Relaxed structures: Hf8Si

In Hf8Si, one Hf atom in 24 (next to 10 Hf and 2 Si) was replaced by Ti, V or Zr. All runs used one cell of 27 atoms, in which the atoms and the lattice relaxed.

Ti substituting for Hf (next to 10 Hf and 2 Si) in Hf8Si (I4/mmm), 1 in 24, relaxed in r2SCAN:
{"group": "Fmm2", "cell": {"a": 12.797, "b": 13.182, "c": 13.269}, "sites": [["Hf", "4a", 0, 0, 0.3371], ["Hf", "8c", 0, 0.1589, 0.5014], ["Hf", "8c", 0, 0.1646, 0.8351], ["Hf", "8c", 0, 0.1647, 0.1638], ["Hf", "8d", 0.1656, 0, 0.1617], ["Hf", "8d", 0.1658, 0, 0.8367], ["Hf", "16e", 0.1654, 0.1625, 0.6643], ["Hf", "16e", 0.1667, 0.1645, 0.3358], ["Hf", "16e", 0.1672, 0.1611, 0.0001], ["Si", "4a", 0, 0, 0.9994], ["Si", "8d", 0.1659, 0, 0.5012], ["Ti", "4a", 0, 0, 0.6627]]}

Ti substituting for Hf (next to 10 Hf and 2 Si) in Hf8Si (I4/mmm), 1 in 24, relaxed in PBEsol:
{"group": "Fmm2", "cell": {"a": 12.637, "b": 13.063, "c": 13.136}, "sites": [["Hf", "4a", 0, 0, 0.338], ["Hf", "8c", 0, 0.1583, 0.5014], ["Hf", "8c", 0, 0.1646, 0.1638], ["Hf", "8c", 0, 0.1646, 0.8352], ["Hf", "8d", 0.1654, 0, 0.8373], ["Hf", "8d", 0.1657, 0, 0.1611], ["Hf", "16e", 0.1653, 0.1624, 0.6644], ["Hf", "16e", 0.1667, 0.1642, 0.3359], ["Hf", "16e", 0.1673, 0.1604, 0.0001], ["Si", "4a", 0, 0, 0.9994], ["Si", "8d", 0.1658, 0, 0.5014], ["Ti", "4a", 0, 0, 0.6609]]}

V substituting for Hf (next to 10 Hf and 2 Si) in Hf8Si (I4/mmm), 1 in 24, relaxed in r2SCAN:
{"group": "Fmm2", "cell": {"a": 12.817, "b": 12.962, "c": 13.396}, "sites": [["Hf", "4a", 0, 0, 0.3324], ["Hf", "8c", 0, 0.1539, 0.5023], ["Hf", "8c", 0, 0.1669, 0.1623], ["Hf", "8c", 0, 0.1677, 0.8374], ["Hf", "8d", 0.1616, 0, 0.8325], ["Hf", "8d", 0.1621, 0, 0.1645], ["Hf", "16e", 0.164, 0.1594, 0.6639], ["Hf", "16e", 0.1671, 0.1593, 0.0004], ["Hf", "16e", 0.1679, 0.1633, 0.3358], ["Si", "4a", 0, 0, 0], ["Si", "8d", 0.1672, 0, 0.5], ["V", "4a", 0, 0, 0.6694]]}

V substituting for Hf (next to 10 Hf and 2 Si) in Hf8Si (I4/mmm), 1 in 24, relaxed in PBEsol:
{"group": "Fmm2", "cell": {"a": 12.627, "b": 12.944, "c": 13.194}, "sites": [["Hf", "4a", 0, 0, 0.3354], ["Hf", "8c", 0, 0.1543, 0.5023], ["Hf", "8c", 0, 0.1657, 0.1633], ["Hf", "8c", 0, 0.167, 0.8364], ["Hf", "8d", 0.1627, 0, 0.8345], ["Hf", "8d", 0.1633, 0, 0.1627], ["Hf", "16e", 0.1637, 0.1598, 0.6642], ["Hf", "16e", 0.1676, 0.1594, 0.0005], ["Hf", "16e", 0.1676, 0.1634, 0.3358], ["Si", "4a", 0, 0, 0.9994], ["Si", "8d", 0.1665, 0, 0.5013], ["V", "4a", 0, 0, 0.6621]]}

Zr substituting for Hf (next to 10 Hf and 2 Si) in Hf8Si (I4/mmm), 1 in 24, relaxed in r2SCAN:
{"group": "Fmm2", "cell": {"a": 12.805, "b": 13.286, "c": 13.288}, "sites": [["Hf", "4a", 0, 0, 0.339], ["Hf", "8c", 0, 0.1615, 0.4996], ["Hf", "8c", 0, 0.1651, 0.1645], ["Hf", "8c", 0, 0.1654, 0.8365], ["Hf", "8d", 0.167, 0, 0.1618], ["Hf", "8d", 0.1672, 0, 0.8391], ["Hf", "16e", 0.1667, 0.162, 0.0001], ["Hf", "16e", 0.1668, 0.1644, 0.3354], ["Hf", "16e", 0.1668, 0.1647, 0.6646], ["Si", "4a", 0, 0, 0.9999], ["Si", "8d", 0.1675, 0, 0.4992], ["Zr", "4a", 0, 0, 0.6597]]}

Zr substituting for Hf (next to 10 Hf and 2 Si) in Hf8Si (I4/mmm), 1 in 24, relaxed in PBEsol:
{"group": "Fmm2", "cell": {"a": 12.647, "b": 13.162, "c": 13.16}, "sites": [["Hf", "4a", 0, 0, 0.6602], ["Hf", "8c", 0, 0.161, 0.5004], ["Hf", "8c", 0, 0.1648, 0.8354], ["Hf", "8c", 0, 0.1651, 0.1636], ["Hf", "8d", 0.1669, 0, 0.839], ["Hf", "8d", 0.167, 0, 0.1602], ["Hf", "16e", 0.1666, 0.1613, 0.9999], ["Hf", "16e", 0.1668, 0.1646, 0.3356], ["Hf", "16e", 0.1668, 0.1643, 0.6646], ["Si", "4a", 0, 0, 0], ["Si", "8d", 0.1674, 0, 0.5006], ["Zr", "4a", 0, 0, 0.341]]}
